Relaxed structures from a DFT study of interstitial N at the (111) twin boundary in MnP-type NiSi

They can include metastable forms and reference structures, such as a clean host or a free molecule. Learned potentials proposed many of the starting structures, and made any amorphous part.

A slab (NNi120Si120), relaxed in r2SCAN with the first 42 atoms held:
241
Lattice="10.3848 6.2326 0 -7.9396 6.2326 0 0 0 37.08" pbc="T T F"
Si -6.46 6.604 17.323
Si -0.352 6.603 17.323
Si 5.756 6.603 17.323
Ni -4.723 5.061 17.432
Ni 1.385 5.062 17.432
Ni 7.494 5.061 17.432
Si -2.501 4.282 17.643
Si 3.607 4.282 17.643
Si 1.776 10.515 17.643
Ni 2.162 2.571 17.686
Si -0.055 3.265 17.675
Ni 0.33 8.804 17.686
Ni 6.438 8.804 17.686
Si -1.886 9.498 17.675
Si 4.222 9.498 17.675
Si -4.05 7.264 17.844
Si 2.059 7.263 17.844
Si 8.167 7.263 17.844
Ni 0.085 1.333 18.978
Ni -0.811 5.036 18.977
Ni 5.298 5.035 18.977
Ni -1.746 7.565 18.978
Ni 4.362 7.565 18.978
Ni 3.466 11.268 18.977
Si -4.04 7.27 20.108
Si 2.068 7.269 20.108
Si 8.176 7.269 20.108
Ni 2.168 2.575 20.275
Si -0.048 3.268 20.272
Si -2.494 4.283 20.309
Si 3.614 4.283 20.309
Ni 0.337 8.808 20.275
Ni 6.445 8.808 20.275
Si -1.879 9.5 20.272
Si 4.229 9.5 20.272
Si 1.783 10.516 20.309
Ni -4.713 5.064 20.511
Ni 1.395 5.064 20.511
Ni 7.504 5.064 20.511
Si -6.449 6.605 20.629
Si -0.341 6.605 20.629
Si 5.767 6.605 20.629
Ni -0.957 0.997 6.497
Ni -2.788 7.229 6.497
Ni 3.32 7.229 6.497
Ni -1.698 4.896 6.86
Ni 4.41 4.896 6.86
Ni 2.578 11.129 6.86
Si -5.628 5.251 7.184
Si 0.48 5.251 7.185
Si 6.589 5.251 7.184
Si 0.719 1.93 7.528
Si -1.789 2.799 7.472
Si 4.319 2.799 7.473
Si -1.112 8.163 7.528
Si 4.996 8.163 7.529
Si 2.488 9.032 7.473
Ni -3.949 3.646 7.609
Ni 2.159 3.646 7.609
Ni 0.328 9.879 7.609
Ni -5.071 7.367 7.868
Ni 1.037 7.367 7.868
Ni 7.145 7.367 7.868
Si -3.353 5.814 8.052
Si 2.755 5.814 8.052
Si 8.863 5.814 8.052
Ni -7.15 6.214 8.806
Ni -1.042 6.214 8.806
Ni 5.066 6.214 8.806
Ni -0.137 3.709 8.914
Ni 5.971 3.71 8.914
Ni 4.139 9.942 8.914
Si -4.016 4.025 9.793
Si 2.092 4.025 9.793
Si 0.261 10.257 9.793
Ni -2.254 2.534 9.916
Ni 3.854 2.534 9.916
Ni 2.023 8.767 9.916
Si 0.004 1.755 10.108
Si -5.475 6.987 10.11
Si 0.633 6.987 10.11
Si 6.741 6.987 10.11
Si -1.827 7.988 10.108
Si 4.281 7.988 10.109
Ni -3.236 6.217 10.314
Ni 2.872 6.217 10.315
Ni 8.98 6.217 10.314
Si -1.512 4.67 10.48
Si 4.596 4.67 10.481
Si 2.764 10.903 10.481
Ni -5.39 4.993 11.281
Ni 0.719 4.993 11.281
Ni 6.827 4.993 11.281
Ni 1.693 2.499 11.529
Ni -0.138 8.731 11.529
Ni 5.97 8.731 11.529
Si -2.158 2.813 12.206
Si 3.95 2.813 12.207
Si 2.119 9.046 12.207
Ni -0.442 1.291 12.439
Ni -2.274 7.523 12.439
Ni 3.834 7.523 12.439
Si -3.673 5.757 12.604
Si 2.435 5.757 12.604
Si 8.543 5.757 12.603
Si -6.135 6.746 12.669
Si -0.027 6.746 12.669
Si 6.082 6.746 12.669
Ni -1.426 4.982 12.79
Ni 4.682 4.982 12.791
Ni 2.851 11.214 12.791
Si 0.282 3.451 13.023
Si -1.549 9.684 13.023
Si 4.559 9.684 13.023
Ni -3.559 3.757 13.736
Ni 2.549 3.757 13.736
Ni 0.718 9.99 13.736
Ni -4.409 7.506 13.99
Ni 1.7 7.506 13.99
Ni 7.807 7.506 13.989
Si -0.322 1.556 14.73
Si -2.153 7.789 14.73
Si 3.955 7.789 14.73
Ni -6.543 6.264 14.98
Ni -0.435 6.264 14.98
Ni 5.673 6.263 14.98
Si -1.844 4.518 15.084
Si 4.264 4.518 15.085
Si 2.433 10.751 15.085
Si -4.309 5.503 15.17
Si 1.799 5.503 15.171
Si 7.908 5.503 15.17
Ni 0.404 3.721 15.307
Ni -1.427 9.954 15.306
Ni 4.682 9.954 15.306
Si 2.117 2.2 15.479
Si 0.286 8.433 15.48
Si 6.394 8.433 15.479
Ni -1.717 2.547 16.219
Ni -3.548 8.78 16.219
Ni 2.56 8.78 16.219
Ni -2.573 6.267 16.495
Ni 3.535 6.266 16.495
Ni 9.643 6.267 16.495
Ni 9.657 6.27 21.447
Ni -2.563 6.271 21.455
Ni 3.548 6.268 21.454
Ni -1.709 2.55 21.731
Ni -3.538 8.785 21.737
Ni 2.57 8.785 21.735
Si 2.133 2.203 22.481
Si 0.294 8.43 22.473
Si 6.404 8.438 22.479
Ni 0.419 3.721 22.633
Ni -1.415 9.954 22.637
Ni 4.695 9.959 22.637
Si -4.299 5.51 22.778
Si 1.811 5.504 22.775
Si 7.915 5.507 22.771
Si -1.838 4.521 22.862
Si 4.277 4.523 22.882
Si 2.444 10.758 22.867
Ni -6.534 6.268 22.978
Ni -0.424 6.264 22.97
Ni 5.68 6.269 22.983
Si -0.315 1.559 23.211
Si -2.14 7.794 23.222
Si 3.967 7.796 23.217
Ni -4.391 7.506 23.967
Ni 1.712 7.507 23.956
Ni 7.81 7.503 23.964
Ni -3.558 3.773 24.219
Ni 2.559 3.764 24.223
Ni 0.723 9.993 24.202
Si 0.297 3.45 24.919
Si -1.541 9.696 24.929
Si 4.572 9.688 24.928
Ni -1.411 4.985 25.142
Ni 4.682 4.993 25.199
Ni 2.861 11.228 25.167
Si 2.438 5.767 25.347
Si 8.549 5.75 25.339
Si -0.015 6.749 25.277
Si 6.099 6.739 25.301
Si -6.116 6.753 25.281
Si -3.639 5.768 25.387
Ni -0.43 1.286 25.497
Ni -2.255 7.532 25.514
Ni 3.855 7.532 25.506
Si -2.144 2.817 25.714
Si 3.961 2.816 25.742
Si 2.13 9.055 25.716
Ni 1.697 2.512 26.441
Ni -0.128 8.738 26.43
Ni 5.99 8.731 26.428
Ni -5.356 4.982 26.668
Ni 0.726 4.992 26.673
Ni 6.848 4.973 26.681
Si -1.562 4.668 27.433
Si 4.629 4.681 27.521
Si 2.767 10.916 27.469
Ni 2.926 6.221 27.607
Ni 8.982 6.205 27.609
Ni -3.259 6.227 27.738
Si 0.008 1.72 27.816
Si -5.519 6.959 27.817
Si 0.679 6.981 27.819
Si -1.814 7.97 27.826
Si 4.319 7.992 27.841
Si 6.728 6.953 27.891
Ni -2.255 2.498 27.983
Ni 3.855 2.506 28.012
Ni 2.048 8.748 27.984
Si -3.972 4.028 28.186
Si 2.157 4.076 28.179
Si 0.31 10.284 28.188
Ni -0.108 3.712 28.888
Ni 4.163 9.986 28.979
Ni 5.965 3.689 29.055
Ni -1.007 6.138 29.105
Ni -7.268 6.208 29.225
Ni 5.007 6.249 29.271
Si 2.869 5.899 30.016
Si 8.933 5.886 30.005
Ni -5.255 7.46 29.976
Ni 1.025 7.358 30.073
Ni 7.099 7.386 30.132
Si -3.154 6.16 30.219
Si -1.783 2.783 30.34
Si -1.12 8.098 30.349
Si 0.533 2.012 30.41
Si 4.292 2.743 30.407
Ni 2.155 3.635 30.353
Ni -3.897 3.71 30.386
Si 4.892 8.27 30.425
Si 2.478 9.022 30.36
Ni 0.32 9.853 30.36
Si -5.473 5.327 30.489
Si 0.564 5.214 30.568
Si 6.651 5.228 30.634
N -2.638 7.666 31.14

A slab (NNi120Si120), relaxed in r2SCAN with the first 42 atoms held:
241
Lattice="10.3848 6.2326 0 -7.9396 6.2326 0 0 0 37.08" pbc="T T F"
Si -6.46 6.604 17.323
Si -0.352 6.603 17.323
Si 5.756 6.603 17.323
Ni -4.723 5.061 17.432
Ni 1.385 5.062 17.432
Ni 7.494 5.061 17.432
Si -2.501 4.282 17.643
Si 3.607 4.282 17.643
Si 1.776 10.515 17.643
Ni 2.162 2.571 17.686
Si -0.055 3.265 17.675
Ni 0.33 8.804 17.686
Ni 6.438 8.804 17.686
Si -1.886 9.498 17.675
Si 4.222 9.498 17.675
Si -4.05 7.264 17.844
Si 2.059 7.263 17.844
Si 8.167 7.263 17.844
Ni 0.085 1.333 18.978
Ni -0.811 5.036 18.977
Ni 5.298 5.035 18.977
Ni -1.746 7.565 18.978
Ni 4.362 7.565 18.978
Ni 3.466 11.268 18.977
Si -4.04 7.27 20.108
Si 2.068 7.269 20.108
Si 8.176 7.269 20.108
Ni 2.168 2.575 20.275
Si -0.048 3.268 20.272
Si -2.494 4.283 20.309
Si 3.614 4.283 20.309
Ni 0.337 8.808 20.275
Ni 6.445 8.808 20.275
Si -1.879 9.5 20.272
Si 4.229 9.5 20.272
Si 1.783 10.516 20.309
Ni -4.713 5.064 20.511
Ni 1.395 5.064 20.511
Ni 7.504 5.064 20.511
Si -6.449 6.605 20.629
Si -0.341 6.605 20.629
Si 5.767 6.605 20.629
Ni -0.96 0.999 6.497
Ni -2.792 7.231 6.497
Ni 3.316 7.232 6.498
Ni -1.702 4.898 6.86
Ni 4.406 4.898 6.86
Ni 2.575 11.131 6.86
Si -5.631 5.253 7.185
Si 0.477 5.253 7.185
Si 6.585 5.253 7.184
Si 0.716 1.932 7.528
Si -1.792 2.801 7.473
Si 4.316 2.801 7.473
Si -1.115 8.165 7.529
Si 4.993 8.165 7.529
Si 2.484 9.034 7.473
Ni -3.952 3.648 7.609
Ni 2.156 3.648 7.609
Ni 0.324 9.881 7.609
Ni -5.075 7.369 7.868
Ni 1.033 7.369 7.869
Ni 7.141 7.369 7.868
Si -3.356 5.816 8.052
Si 2.752 5.816 8.052
Si 8.86 5.816 8.052
Ni -7.153 6.216 8.806
Ni -1.045 6.216 8.806
Ni 5.063 6.216 8.805
Ni -0.141 3.711 8.914
Ni 5.967 3.711 8.914
Ni 4.136 9.944 8.914
Si -4.019 4.026 9.793
Si 2.089 4.026 9.793
Si 0.257 10.259 9.793
Ni -2.257 2.536 9.916
Ni 3.851 2.535 9.916
Ni 2.019 8.768 9.916
Si 0.001 1.757 10.109
Si -5.479 6.989 10.11
Si 0.63 6.989 10.11
Si 6.738 6.989 10.109
Si -1.83 7.99 10.109
Si 4.278 7.989 10.109
Ni -3.239 6.219 10.315
Ni 2.869 6.219 10.315
Ni 8.977 6.219 10.314
Si -1.515 4.672 10.48
Si 4.593 4.672 10.48
Si 2.761 10.905 10.481
Ni -5.393 4.995 11.281
Ni 0.715 4.995 11.281
Ni 6.824 4.995 11.281
Ni 1.69 2.5 11.529
Ni -0.141 8.733 11.529
Ni 5.967 8.733 11.529
Si -2.16 2.814 12.206
Si 3.948 2.814 12.206
Si 2.116 9.047 12.207
Ni -0.445 1.292 12.439
Ni -2.276 7.525 12.439
Ni 3.832 7.524 12.439
Si -3.676 5.758 12.604
Si 2.433 5.758 12.604
Si 8.541 5.758 12.603
Si -6.137 6.747 12.669
Si -0.029 6.747 12.669
Si 6.079 6.747 12.669
Ni -1.428 4.983 12.79
Ni 4.68 4.983 12.79
Ni 2.849 11.216 12.791
Si 0.28 3.452 13.023
Si -1.551 9.685 13.023
Si 4.557 9.685 13.023
Ni -3.561 3.758 13.736
Ni 2.548 3.758 13.736
Ni 0.716 9.991 13.736
Ni -4.411 7.507 13.989
Ni 1.698 7.507 13.989
Ni 7.806 7.507 13.989
Si -0.323 1.557 14.73
Si -2.155 7.79 14.73
Si 3.953 7.79 14.73
Ni -6.544 6.264 14.981
Ni -0.437 6.264 14.98
Ni 5.672 6.264 14.98
Si -1.845 4.518 15.084
Si 4.263 4.519 15.084
Si 2.431 10.751 15.084
Si -4.31 5.503 15.171
Si 1.798 5.503 15.171
Si 7.906 5.503 15.171
Ni 0.403 3.721 15.306
Ni -1.428 9.954 15.307
Ni 4.68 9.954 15.307
Si 2.115 2.201 15.479
Si 0.284 8.434 15.48
Si 6.392 8.433 15.48
Ni -1.718 2.547 16.219
Ni -3.549 8.78 16.219
Ni 2.559 8.78 16.22
Ni -2.574 6.267 16.495
Ni 3.534 6.266 16.494
Ni 9.642 6.267 16.494
Ni -2.558 6.273 21.447
Ni 3.547 6.27 21.455
Ni 9.656 6.268 21.453
Ni -1.709 2.552 21.729
Ni -3.536 8.782 21.736
Ni 2.57 8.783 21.739
Si 2.133 2.204 22.478
Si 0.301 8.432 22.482
Si 6.4 8.429 22.472
Ni 0.422 3.725 22.634
Ni -1.414 9.951 22.642
Ni 4.694 9.952 22.634
Si -4.302 5.512 22.77
Si 1.815 5.505 22.781
Si 7.918 5.498 22.769
Si -1.832 4.527 22.854
Si 4.277 4.523 22.867
Si 2.447 10.754 22.876
Ni -6.534 6.269 22.977
Ni -0.42 6.266 22.978
Ni 5.683 6.264 22.977
Si -0.308 1.566 23.207
Si -2.142 7.788 23.221
Si 3.965 7.789 23.224
Ni 7.822 7.501 23.945
Ni -4.398 7.509 23.97
Ni 1.713 7.5 23.975
Ni -3.553 3.763 24.195
Ni 2.569 3.764 24.218
Ni 0.732 9.991 24.223
Si 0.306 3.453 24.92
Si -1.531 9.678 24.93
Si 4.572 9.676 24.921
Ni -1.409 4.989 25.142
Ni 4.701 4.983 25.167
Ni 2.86 11.219 25.178
Si -3.654 5.758 25.34
Si 8.56 5.763 25.338
Si -6.116 6.745 25.29
Si -0.005 6.749 25.298
Si 6.107 6.737 25.286
Si 2.45 5.751 25.372
Ni -0.418 1.289 25.491
Ni -2.253 7.518 25.514
Ni 3.853 7.518 25.52
Si -2.144 2.807 25.69
Si 3.967 2.816 25.746
Si 2.141 9.053 25.742
Ni 1.714 2.504 26.433
Ni -0.113 8.741 26.443
Ni 5.993 8.726 26.427
Ni -5.374 4.974 26.638
Ni 0.732 4.986 26.682
Ni 6.862 4.982 26.659
Si -1.588 4.696 27.405
Si 4.626 4.683 27.48
Si 2.799 10.954 27.517
Ni -3.255 6.22 27.647
Ni 8.999 6.217 27.62
Ni 2.892 6.217 27.663
Si 0.022 1.703 27.799
Si -5.485 6.957 27.847
Si -1.793 7.941 27.831
Si 4.317 7.96 27.841
Si 0.649 6.979 27.867
Si 6.756 6.957 27.863
Ni -2.256 2.506 27.96
Ni 3.89 2.521 28.021
Ni 2.05 8.745 28.02
Si -4.013 4.037 28.165
Si 2.157 4.061 28.18
Si 0.354 10.307 28.173
Ni -0.166 3.71 28.756
Ni 6.075 3.707 28.925
Ni 4.142 9.93 29.003
Ni -1.032 6.141 29.186
Ni 5.097 6.187 29.246
Ni -7.178 6.302 29.33
Si -3.163 5.767 30.005
Si 2.95 5.944 30.081
Si 9.04 5.903 30.061
Ni -4.952 7.329 30.061
Ni 7.19 7.376 30.116
Ni 1.024 7.184 30.194
Si 0.948 2.17 30.262
Si -1.958 2.982 30.308
Ni 2.647 3.668 30.299
Si -1.083 8.14 30.346
Ni 0.445 9.803 30.32
Ni -4.042 3.619 30.355
Si 4.886 8.142 30.408
Si -3.336 8.782 30.433
Si 2.512 8.842 30.408
Si 0.631 4.897 30.5
Si 6.79 5.187 30.595
Si -5.54 5.255 30.615
N -0.313 3.305 30.883

A slab (NNi120Si120), relaxed in r2SCAN with the first 42 atoms held:
241
Lattice="10.3848 6.2326 0 -7.9396 6.2326 0 0 0 37.08" pbc="T T F"
Si -6.46 6.604 17.323
Si -0.352 6.603 17.323
Si 5.756 6.603 17.323
Ni -4.723 5.061 17.432
Ni 1.385 5.062 17.432
Ni 7.494 5.061 17.432
Si -2.501 4.282 17.643
Si 3.607 4.282 17.643
Si 1.776 10.515 17.643
Ni 2.162 2.571 17.686
Si -0.055 3.265 17.675
Ni 0.33 8.804 17.686
Ni 6.438 8.804 17.686
Si -1.886 9.498 17.675
Si 4.222 9.498 17.675
Si -4.05 7.264 17.844
Si 2.059 7.263 17.844
Si 8.167 7.263 17.844
Ni 0.085 1.333 18.978
Ni -0.811 5.036 18.977
Ni 5.298 5.035 18.977
Ni -1.746 7.565 18.978
Ni 4.362 7.565 18.978
Ni 3.466 11.268 18.977
Si -4.04 7.27 20.108
Si 2.068 7.269 20.108
Si 8.176 7.269 20.108
Ni 2.168 2.575 20.275
Si -0.048 3.268 20.272
Si -2.494 4.283 20.309
Si 3.614 4.283 20.309
Ni 0.337 8.808 20.275
Ni 6.445 8.808 20.275
Si -1.879 9.5 20.272
Si 4.229 9.5 20.272
Si 1.783 10.516 20.309
Ni -4.713 5.064 20.511
Ni 1.395 5.064 20.511
Ni 7.504 5.064 20.511
Si -6.449 6.605 20.629
Si -0.341 6.605 20.629
Si 5.767 6.605 20.629
Ni -0.963 1.002 6.497
Ni -2.795 7.235 6.497
Ni 3.314 7.235 6.497
Ni -1.705 4.901 6.859
Ni 4.403 4.901 6.859
Ni 2.572 11.134 6.859
Si -5.634 5.256 7.184
Si 0.474 5.256 7.184
Si 6.582 5.256 7.184
Si 0.713 1.935 7.528
Si -1.795 2.805 7.472
Si 4.313 2.805 7.473
Si -1.118 8.168 7.528
Si 4.99 8.168 7.528
Si 2.482 9.037 7.472
Ni -3.955 3.652 7.609
Ni 2.153 3.652 7.609
Ni 0.322 9.884 7.609
Ni -5.078 7.372 7.868
Ni 1.031 7.372 7.868
Ni 7.139 7.372 7.868
Si -3.359 5.819 8.051
Si 2.749 5.819 8.052
Si 8.857 5.819 8.052
Ni -7.156 6.219 8.805
Ni -1.048 6.219 8.805
Ni 5.061 6.219 8.805
Ni -0.143 3.714 8.914
Ni 5.965 3.714 8.914
Ni 4.134 9.947 8.914
Si -4.022 4.029 9.793
Si 2.087 4.029 9.793
Si 0.255 10.261 9.793
Ni -2.26 2.538 9.916
Ni 3.849 2.538 9.916
Ni 2.017 8.771 9.916
Si -0.001 1.76 10.108
Si -5.481 6.991 10.109
Si 0.628 6.991 10.109
Si 6.736 6.991 10.109
Si -1.832 7.992 10.108
Si 4.276 7.992 10.109
Ni -3.241 6.222 10.314
Ni 2.867 6.222 10.314
Ni 8.975 6.222 10.314
Si -1.518 4.675 10.48
Si 4.591 4.675 10.48
Si 2.759 10.907 10.48
Ni -5.394 4.997 11.281
Ni 0.714 4.997 11.281
Ni 6.822 4.997 11.281
Ni 1.689 2.502 11.529
Ni -0.143 8.735 11.529
Ni 5.965 8.735 11.529
Si -2.162 2.816 12.206
Si 3.946 2.816 12.206
Si 2.115 9.049 12.206
Ni -0.447 1.294 12.438
Ni -2.278 7.527 12.438
Ni 3.83 7.527 12.439
Si -3.677 5.76 12.603
Si 2.431 5.76 12.603
Si 8.539 5.76 12.603
Si -6.139 6.75 12.669
Si -0.031 6.75 12.669
Si 6.078 6.75 12.669
Ni -1.43 4.985 12.79
Ni 4.678 4.985 12.79
Ni 2.847 11.218 12.79
Si 0.279 3.454 13.023
Si -1.552 9.687 13.023
Si 4.556 9.687 13.023
Ni -3.562 3.76 13.736
Ni 2.546 3.76 13.736
Ni 0.715 9.992 13.736
Ni -4.411 7.508 13.989
Ni 1.697 7.508 13.989
Ni 7.805 7.508 13.989
Si -0.324 1.558 14.729
Si -2.155 7.791 14.73
Si 3.953 7.791 14.73
Ni -6.545 6.265 14.98
Ni -0.437 6.265 14.98
Ni 5.671 6.265 14.98
Si -1.846 4.519 15.084
Si 4.262 4.519 15.084
Si 2.431 10.752 15.084
Si -4.311 5.505 15.171
Si 1.798 5.505 15.17
Si 7.906 5.505 15.171
Ni 0.403 3.722 15.307
Ni -1.429 9.955 15.306
Ni 4.68 9.955 15.307
Si 2.115 2.202 15.479
Si 0.283 8.435 15.48
Si 6.392 8.434 15.48
Ni -1.718 2.548 16.219
Ni -3.549 8.781 16.219
Ni 2.559 8.78 16.219
Ni -2.574 6.267 16.495
Ni 3.534 6.267 16.494
Ni 9.643 6.267 16.495
Ni 9.658 6.271 21.446
Ni -2.562 6.27 21.452
Ni 3.546 6.268 21.457
Ni -1.709 2.549 21.731
Ni -3.54 8.786 21.735
Ni 2.573 8.783 21.738
Si 2.128 2.203 22.479
Si 0.295 8.428 22.47
Si 6.403 8.434 22.479
Ni 0.416 3.719 22.631
Ni -1.414 9.954 22.627
Ni 4.694 9.955 22.645
Si -4.3 5.508 22.777
Si 1.809 5.502 22.775
Si 7.918 5.505 22.769
Si -1.838 4.52 22.864
Si 4.277 4.522 22.886
Si 2.446 10.759 22.865
Ni -6.535 6.268 22.98
Ni -0.427 6.264 22.973
Ni 5.682 6.265 22.982
Si -0.316 1.556 23.214
Si -2.143 7.796 23.214
Si 3.969 7.793 23.227
Ni -4.395 7.507 23.961
Ni 1.713 7.503 23.958
Ni 7.812 7.497 23.965
Ni -3.559 3.764 24.214
Ni 2.552 3.766 24.222
Ni 0.725 9.993 24.193
Si 0.29 3.441 24.917
Si -1.539 9.701 24.916
Si 4.578 9.69 24.941
Ni -1.417 4.981 25.153
Ni 4.687 4.99 25.206
Ni 2.866 11.233 25.165
Si 8.548 5.745 25.344
Si -6.108 6.747 25.292
Si -0.012 6.735 25.273
Si 6.095 6.744 25.303
Si -3.649 5.764 25.366
Si 2.453 5.764 25.359
Ni -0.434 1.284 25.504
Ni -2.258 7.535 25.5
Ni 3.851 7.527 25.524
Si -2.151 2.813 25.713
Si 3.961 2.82 25.723
Si 2.14 9.064 25.702
Ni 1.696 2.493 26.429
Ni -0.117 8.742 26.397
Ni 5.984 8.725 26.447
Ni -5.352 4.993 26.684
Ni 0.755 4.961 26.652
Ni 6.844 4.969 26.687
Si -1.538 4.667 27.444
Si 4.625 4.656 27.547
Si 2.775 10.911 27.466
Ni 8.992 6.194 27.617
Ni -3.245 6.219 27.691
Ni 2.896 6.198 27.66
Si 0.012 1.735 27.824
Si 0.649 6.979 27.759
Si -1.8 7.993 27.803
Si 6.736 6.941 27.895
Si -5.504 6.965 27.871
Si 4.318 7.963 27.852
Ni -2.252 2.487 27.973
Ni 3.886 2.474 27.968
Ni 2.062 8.746 27.963
Si -3.943 4.049 28.194
Si 2.138 4.009 28.2
Si 0.306 10.262 28.189
Ni -0.156 3.717 28.958
Ni 4.189 9.989 28.952
Ni -1.011 6.191 29.059
Ni 5.953 3.639 29.162
Ni -7.224 6.2 29.246
Ni 5.021 6.2 29.281
Si 2.891 5.827 30.028
Si 8.955 5.873 29.996
Ni 1.118 7.376 29.952
Ni -5.153 7.44 30.084
Ni 7.101 7.386 30.122
Si -3.29 5.967 30.159
Si -1.842 2.851 30.337
Si 4.073 3.059 30.258
Si 2.513 9.067 30.332
Si 0.498 1.951 30.394
Ni -3.955 3.693 30.374
Ni 1.976 3.667 30.401
Si -1.07 8.062 30.412
Si 4.876 8.241 30.408
Ni 0.337 9.833 30.371
Si -5.585 5.271 30.638
Si 0.502 5.325 30.552
Si 6.698 5.245 30.673
N -1.937 6.675 30.924
